Relaxed structures: Pm-3m ScAl3(100) on P42/mnm ZnF2(110)

5 cells of ScAl3(100) on 4 of ZnF2(110), with [02-1] along [1-12]; the film is strained by +2.7% and −2.9% in the plane and +0.3% along its normal. The learned potential PET-MAD placed the film on the substrate, for up to three pairs of terminations. DFT then relaxed up to 6 Å on each side of the interface, with the rest of the substrate held and the rest of the film rigid, and the same atoms of each slab alone.

The interface (45 Al, 96 F, 15 Sc and 48 Zn atoms), relaxed in r2SCAN+rVV10:
204
Lattice="6.264 6.6227 0 -6.264 6.6227 0 0 0 44.8" pbc="T T F"
F -6.263 6.622 6.968
F -3.13 6.622 6.968
F 0.002 6.622 6.968
F 3.134 6.622 6.968
F -1.562 2.089 8.123
F 1.57 2.089 8.123
F -1.564 4.542 8.136
F 1.568 4.542 8.136
Zn -4.696 6.626 8.104
Zn -1.564 6.626 8.104
Zn 1.568 6.626 8.104
Zn 4.7 6.626 8.104
F -1.562 8.712 8.123
F 1.57 8.712 8.123
F -1.564 11.164 8.136
F 1.568 11.164 8.136
Zn -3.128 3.315 8.338
Zn 0.004 3.315 8.338
Zn 3.136 3.315 8.338
Zn 0.004 9.938 8.338
F 0 0.009 9.539
F -3.132 6.632 9.539
F 0 6.632 9.539
F 3.132 6.632 9.539
F 0.001 3.308 10.303
F -3.131 9.93 10.303
F 0.001 9.93 10.303
F 3.133 9.93 10.303
Zn -6.263 6.622 11.536
Zn -3.131 6.622 11.536
Zn 0.001 6.622 11.536
Zn 3.133 6.622 11.536
Zn -1.565 3.31 11.617
Zn 1.567 3.31 11.617
F -4.696 5.313 11.58
F -1.564 5.313 11.58
F 1.568 5.313 11.58
F 4.7 5.313 11.58
F -4.696 7.931 11.583
F -1.564 7.931 11.583
F 1.568 7.931 11.583
F 4.7 7.931 11.583
Zn -1.565 9.933 11.617
Zn 1.567 9.933 11.617
F -3.132 3.311 12.883
F 0 3.311 12.883
F 3.132 3.311 12.883
F 0 9.934 12.883
F 0 0 13.582
F -3.132 6.623 13.582
F 0 6.623 13.582
F 3.132 6.623 13.582
F -1.566 2.005 14.888
F 1.566 2.005 14.888
Zn -3.132 3.311 14.888
Zn 0 3.311 14.888
Zn 3.132 3.311 14.888
F -1.566 4.617 14.888
F 1.566 4.617 14.888
Zn -4.698 6.623 14.888
Zn -1.566 6.623 14.888
Zn 1.566 6.623 14.888
Zn 4.698 6.623 14.888
F -1.566 8.628 14.888
F 1.566 8.628 14.888
Zn 0 9.934 14.888
F -1.566 11.24 14.888
F 1.566 11.24 14.888
F 0 0 16.194
F -3.132 6.623 16.194
F 0 6.623 16.194
F 3.132 6.623 16.194
F -3.132 3.311 16.893
F 0 3.311 16.893
F 3.132 3.311 16.893
F 0 9.934 16.893
Zn 0 0 18.199
Zn -1.566 3.311 18.199
Zn 1.566 3.311 18.199
F -4.698 5.317 18.199
F -1.566 5.317 18.199
F 1.566 5.317 18.199
F 4.698 5.317 18.199
Zn -3.132 6.623 18.199
Zn 0 6.623 18.199
Zn 3.132 6.623 18.199
F -4.698 7.929 18.199
F -1.566 7.929 18.199
F 1.566 7.929 18.199
F 4.698 7.929 18.199
Zn -1.566 9.934 18.199
Zn 1.566 9.934 18.199
F -3.132 3.311 19.505
F 0 3.311 19.505
F 3.132 3.311 19.505
F 0 9.934 19.505
F 0 0 20.205
F -3.132 6.623 20.205
F 0 6.623 20.205
F 3.132 6.623 20.205
Zn 0.01 3.314 21.413
Zn 3.142 3.323 21.45
Zn -0.02 9.92 21.447
Zn 3.122 9.935 21.407
F -1.553 2.003 21.513
F 1.589 2.009 21.545
F -1.582 4.609 21.479
F 1.598 4.615 21.497
F -1.597 8.632 21.506
F 1.547 8.635 21.532
F -1.552 11.245 21.495
F 1.531 11.236 21.541
Zn -4.707 6.622 21.605
Zn -1.55 6.611 21.592
Zn 1.563 6.622 21.63
Zn 4.686 6.63 21.601
F -3.127 6.587 22.913
F -0.002 6.64 22.871
F 6.244 6.632 22.91
F 3.146 6.592 22.965
F 0.052 3.441 23.359
F 3.112 9.895 23.351
F 3.227 3.442 23.484
F -0.131 9.85 23.472
Zn -1.552 3.355 24.478
Zn 1.525 9.87 24.501
Zn 1.601 3.409 24.556
F -4.831 5.202 24.593
F 4.742 7.985 24.603
F -4.596 8.058 24.582
F -1.551 5.331 24.679
Zn -1.579 9.914 24.745
F 1.442 7.954 24.808
F 1.662 5.323 25.003
Zn -3.27 6.415 25.058
Zn 0.126 0.243 25.151
Zn 3.151 6.839 25.199
F 4.697 5.199 25.322
F -1.625 8.002 25.293
Zn -0.046 6.49 25.514
F 0.009 3.202 25.845
F -3.147 3.398 25.817
F -3.183 9.697 26.239
F 0.036 10.116 26.242
Sc -2.117 7.782 27.492
Sc -0.946 11.893 27.451
Al -4.665 6.548 27.587
Sc 0.254 2.514 27.709
Sc -3.347 3.925 27.727
Al 4.013 7.78 27.849
Al 0.387 9.109 27.826
Al 2.813 3.899 27.894
Al -0.861 5.264 27.939
Sc 1.591 6.503 27.87
Al -0.28 0.505 29.722
Al -2.813 5.921 29.746
Al -4.019 8.468 29.666
Al -1.526 9.823 29.656
Al 0.931 11.183 29.657
Al -1.545 3.195 29.779
Al 0.967 4.506 29.799
Al 3.505 5.848 29.786
Al -0.311 7.208 29.801
Al 2.21 8.517 29.787
Sc 0.356 2.528 31.789
Sc -3.445 3.879 31.785
Al 2.855 3.865 31.797
Al -0.925 5.2 31.814
Al -4.676 6.52 31.807
Sc 1.593 6.515 31.84
Al 4.104 7.831 31.815
Sc -2.181 7.852 31.832
Al 0.33 9.165 31.805
Sc -0.898 11.806 31.82
Al -0.29 0.556 33.868
Al -1.541 3.204 33.866
Al 0.963 4.53 33.868
Al -2.795 5.854 33.868
Al 3.471 5.853 33.866
Al -0.288 7.178 33.866
Al -4.046 8.503 33.866
Al 2.216 8.503 33.868
Al -1.542 9.828 33.868
Al 0.965 11.152 33.866
Sc 0.335 2.542 35.896
Sc -3.423 3.866 35.896
Sc 1.588 6.516 35.896
Sc -2.171 7.84 35.896
Sc -0.918 11.814 35.896
Al 2.842 3.868 35.957
Al -0.916 5.192 35.957
Al -4.674 6.517 35.957
Al 4.095 7.841 35.957
Al 0.337 9.166 35.957
Al -0.29 0.555 38
Al -1.545 3.209 38.014
Al 0.963 4.529 38
Al -2.796 5.854 38
Al 3.467 5.858 38.014
Al -0.292 7.182 38.014
Al -4.05 8.507 38.014
Al 2.216 8.503 38
Al -1.543 9.827 38
Al 0.961 11.156 38.014

The strained slab of Pm-3m ScAl3(100) alone (45 Al and 15 Sc atoms), relaxed in r2SCAN+rVV10:
60
Lattice="6.264 6.6227 0 -6.264 6.6227 0 0 0 24" pbc="T T F"
Sc 0.322 2.625 6.818
Sc -3.436 3.95 6.818
Sc 1.575 6.599 6.818
Sc -2.183 7.923 6.818
Sc -0.93 11.897 6.818
Al 2.828 3.95 6.927
Al -0.93 5.274 6.927
Al -4.689 6.599 6.927
Al 4.081 7.923 6.927
Al 0.323 9.248 6.927
Al -0.304 0.638 8.869
Al -1.557 3.287 8.874
Al 0.949 4.612 8.869
Al -2.81 5.936 8.869
Al 3.454 5.936 8.874
Al -0.304 7.261 8.874
Al -4.062 8.585 8.874
Al 2.202 8.585 8.869
Al -1.557 9.91 8.869
Al 0.949 11.234 8.874
Sc 0.322 2.624 10.948
Sc -3.436 3.949 10.948
Sc 1.575 6.598 10.948
Sc -2.183 7.923 10.948
Sc -0.93 11.896 10.948
Al 2.828 3.949 10.956
Al -0.93 5.274 10.956
Al -4.689 6.598 10.956
Al 4.081 7.923 10.956
Al 0.322 9.247 10.956
Al -0.305 0.638 13.003
Al -1.556 3.286 13.001
Al 0.948 4.611 13.003
Al -2.811 5.936 13.003
Al 3.456 5.935 13.001
Al -0.303 7.26 13.001
Al -4.061 8.584 13.001
Al 2.201 8.585 13.003
Al -1.558 9.909 13.003
Al 0.95 11.233 13.001
Sc 0.32 2.624 15.031
Sc -3.439 3.948 15.031
Sc 1.573 6.597 15.031
Sc -2.186 7.922 15.031
Sc -0.933 11.895 15.031
Al 2.827 3.949 15.092
Al -0.931 5.274 15.092
Al -4.69 6.599 15.092
Al 4.08 7.923 15.092
Al 0.322 9.248 15.092
Al -0.305 0.637 17.134
Al -1.56 3.291 17.148
Al 0.948 4.611 17.134
Al -2.811 5.935 17.134
Al 3.451 5.94 17.148
Al -0.307 7.264 17.148
Al -4.066 8.589 17.148
Al 2.2 8.585 17.134
Al -1.558 9.909 17.134
Al 0.946 11.238 17.148

The interface (45 Al, 96 F, 15 Sc and 48 Zn atoms), relaxed in r2SCAN+rVV10:
204
Lattice="6.264 6.6227 0 -6.264 6.6227 0 0 0 44.8" pbc="T T F"
F -6.263 6.622 6.897
F -3.13 6.622 6.897
F 0.002 6.622 6.897
F 3.134 6.622 6.897
Zn -4.696 6.626 8.034
Zn -1.564 6.626 8.034
Zn 1.568 6.626 8.034
Zn 4.7 6.626 8.034
F -1.562 2.089 8.053
F 1.57 2.089 8.053
F -1.564 4.542 8.065
F 1.568 4.542 8.065
F -1.562 8.712 8.053
F 1.57 8.712 8.053
F -1.564 11.164 8.065
F 1.568 11.164 8.065
Zn -3.128 3.315 8.268
Zn 0.004 3.315 8.268
Zn 3.136 3.315 8.268
Zn 0.004 9.938 8.268
F 0 0.009 9.469
F -3.132 6.632 9.469
F 0 6.632 9.469
F 3.132 6.632 9.469
F 0.001 3.308 10.233
F -3.131 9.93 10.233
F 0.001 9.93 10.233
F 3.133 9.93 10.233
Zn -1.565 3.31 11.546
Zn 1.567 3.31 11.546
F -4.696 5.313 11.51
F -1.564 5.313 11.51
F 1.568 5.313 11.51
F 4.7 5.313 11.51
Zn -6.263 6.622 11.465
Zn -3.131 6.622 11.465
Zn 0.001 6.622 11.465
Zn 3.133 6.622 11.465
F -4.696 7.931 11.513
F -1.564 7.931 11.513
F 1.568 7.931 11.513
F 4.7 7.931 11.513
Zn -1.565 9.933 11.546
Zn 1.567 9.933 11.546
F -3.132 3.311 12.812
F 0 3.311 12.812
F 3.132 3.311 12.812
F 0 9.934 12.812
F 0 0 13.511
F -3.132 6.623 13.511
F 0 6.623 13.511
F 3.132 6.623 13.511
F -1.566 2.005 14.817
F 1.566 2.005 14.817
Zn -3.132 3.311 14.817
Zn 0 3.311 14.817
Zn 3.132 3.311 14.817
F -1.566 4.617 14.817
F 1.566 4.617 14.817
Zn -4.698 6.623 14.817
Zn -1.566 6.623 14.817
Zn 1.566 6.623 14.817
Zn 4.698 6.623 14.817
F -1.566 8.628 14.817
F 1.566 8.628 14.817
Zn 0 9.934 14.817
F -1.566 11.24 14.817
F 1.566 11.24 14.817
F 0 0 16.123
F -3.132 6.623 16.123
F 0 6.623 16.123
F 3.132 6.623 16.123
F -3.132 3.311 16.823
F 0 3.311 16.823
F 3.132 3.311 16.823
F 0 9.934 16.823
Zn 0 0 18.129
Zn -1.566 3.311 18.129
Zn 1.566 3.311 18.129
F -4.698 5.317 18.129
F -1.566 5.317 18.129
F 1.566 5.317 18.129
F 4.698 5.317 18.129
Zn -3.132 6.623 18.129
Zn 0 6.623 18.129
Zn 3.132 6.623 18.129
F -4.698 7.929 18.129
F -1.566 7.929 18.129
F 1.566 7.929 18.129
F 4.698 7.929 18.129
Zn -1.566 9.934 18.129
Zn 1.566 9.934 18.129
F -3.132 3.311 19.435
F 0 3.311 19.435
F 3.132 3.311 19.435
F 0 9.934 19.435
F 0 0 20.134
F -3.132 6.623 20.134
F 0 6.623 20.134
F 3.132 6.623 20.134
F -1.553 2.004 21.402
Zn -3.112 3.301 21.388
Zn -0.012 3.312 21.388
F -1.567 4.621 21.387
F -1.564 8.623 21.415
Zn -3.122 9.931 21.382
Zn -0.004 9.931 21.379
F -1.559 11.222 21.39
F 1.565 2.009 21.489
F 1.561 4.601 21.473
Zn -4.675 6.616 21.5
Zn -1.561 6.62 21.497
Zn 4.67 6.616 21.472
F 1.564 8.637 21.492
F 1.577 11.222 21.474
Zn 1.583 6.619 21.553
F -3.105 6.638 22.821
F -0.017 6.626 22.843
F 3.162 6.619 22.794
F 6.237 6.603 22.76
F -3.017 3.274 23.384
F -0.101 3.376 23.394
F -3.053 9.939 23.38
F -0.065 9.927 23.383
Zn 1.565 3.338 24.421
Zn 1.588 9.901 24.419
F -4.699 5.257 24.53
F -4.734 7.979 24.494
Zn -1.563 3.297 24.74
F 1.578 5.293 24.687
F 1.621 7.939 24.654
Zn -1.56 9.934 24.671
F 4.705 5.275 24.842
F 4.727 7.916 24.833
F -1.559 7.967 24.761
Zn 0.037 13.201 24.782
F -1.57 5.302 24.887
Zn 0.034 6.631 24.948
Zn -3.211 6.682 25.044
Zn 3.113 6.615 25.364
F 0.2 3.041 25.968
F -3.312 3.537 25.968
F 3.001 3.472 26.005
F 0.152 9.703 25.989
Al -4.658 6.542 27.541
Al 0.149 2.677 27.741
Al -3.258 3.852 27.749
Al 2.923 3.982 27.726
Al 1.567 6.588 27.67
Al -2.195 7.732 27.735
Al 0.247 9.139 27.7
Al -0.879 5.329 27.793
Al 4.047 7.829 27.793
Al -0.863 12.002 27.765
Al -4.042 8.531 29.594
Al 0.961 11.219 29.632
Sc -0.27 0.643 29.817
Al -1.545 3.256 29.808
Sc 0.998 4.569 29.785
Sc -2.812 5.868 29.835
Al 3.478 5.955 29.764
Al -0.307 7.191 29.794
Sc 2.172 8.574 29.794
Sc -1.539 9.877 29.756
Al 0.355 2.593 31.819
Al -3.441 3.918 31.826
Al 2.855 3.915 31.803
Al -0.912 5.232 31.831
Al -4.677 6.567 31.82
Al 1.59 6.567 31.817
Al -2.177 7.893 31.81
Al 4.091 7.9 31.827
Al 0.32 9.226 31.81
Al -0.912 11.869 31.811
Sc -0.291 0.607 33.86
Al -1.543 3.257 33.867
Sc 0.962 4.58 33.86
Sc -2.797 5.905 33.86
Al 3.469 5.906 33.867
Al -0.29 7.23 33.867
Al -4.048 8.555 33.867
Sc 2.215 8.554 33.86
Sc -1.544 9.879 33.86
Al 0.963 11.204 33.867
Al 0.334 2.596 35.935
Al -3.425 3.921 35.935
Al 2.842 3.923 35.932
Al -0.916 5.247 35.932
Al -4.675 6.572 35.932
Al 1.587 6.57 35.935
Al -2.172 7.895 35.935
Al 4.095 7.896 35.932
Al 0.337 9.221 35.932
Al -0.919 11.868 35.935
Sc -0.293 0.607 37.947
Sc 0.96 4.581 37.947
Sc -2.799 5.905 37.947
Sc 2.212 8.554 37.947
Sc -1.546 9.879 37.947
Al -1.544 3.259 37.969
Al 3.467 5.908 37.969
Al -0.291 7.232 37.969
Al -4.049 8.557 37.969
Al 0.962 11.206 37.969

The strained slab of Pm-3m ScAl3(100) alone (45 Al and 15 Sc atoms), relaxed in r2SCAN+rVV10:
60
Lattice="6.264 6.6227 0 -6.264 6.6227 0 0 0 24" pbc="T T F"
Al 0.412 2.541 6.845
Al -3.347 3.865 6.845
Al 2.917 3.866 6.834
Al -0.841 5.191 6.834
Al -4.6 6.515 6.834
Al 1.665 6.514 6.845
Al -2.094 7.839 6.845
Al 4.17 7.84 6.834
Al 0.411 9.164 6.834
Al -0.841 11.812 6.845
Al -1.468 3.203 8.902
Al 3.543 5.852 8.902
Al -0.215 7.176 8.902
Al -3.973 8.501 8.902
Al 1.038 11.15 8.902
Sc -0.215 0.554 8.972
Sc 1.038 4.527 8.972
Sc -2.721 5.852 8.972
Sc 2.291 8.501 8.972
Sc -1.468 9.825 8.972
Al 0.412 2.54 10.99
Al -3.347 3.865 10.99
Al 2.917 3.865 10.994
Al -0.841 5.19 10.994
Al -4.6 6.514 10.994
Al 1.664 6.514 10.99
Al -2.094 7.838 10.99
Al 4.17 7.839 10.994
Al 0.411 9.163 10.994
Al -0.841 11.812 10.99
Sc -0.215 0.553 13.039
Al -1.467 3.203 13.046
Sc 1.038 4.527 13.039
Sc -2.721 5.851 13.039
Al 3.544 5.852 13.046
Al -0.214 7.177 13.046
Al -3.972 8.501 13.046
Sc 2.291 8.5 13.039
Sc -1.468 9.825 13.039
Al 1.039 11.15 13.046
Al 0.409 2.542 15.114
Al -3.349 3.867 15.114
Al 2.918 3.869 15.111
Al -0.84 5.193 15.111
Al -4.599 6.518 15.111
Al 1.662 6.516 15.114
Al -2.096 7.841 15.114
Al 4.171 7.843 15.111
Al 0.413 9.167 15.111
Al -0.843 11.814 15.114
Sc -0.217 0.553 17.127
Al -1.468 3.205 17.149
Sc 1.036 4.527 17.127
Sc -2.723 5.852 17.127
Al 3.543 5.854 17.149
Al -0.215 7.179 17.149
Al -3.973 8.503 17.149
Sc 2.288 8.501 17.127
Sc -1.47 9.825 17.127
Al 1.038 11.152 17.149
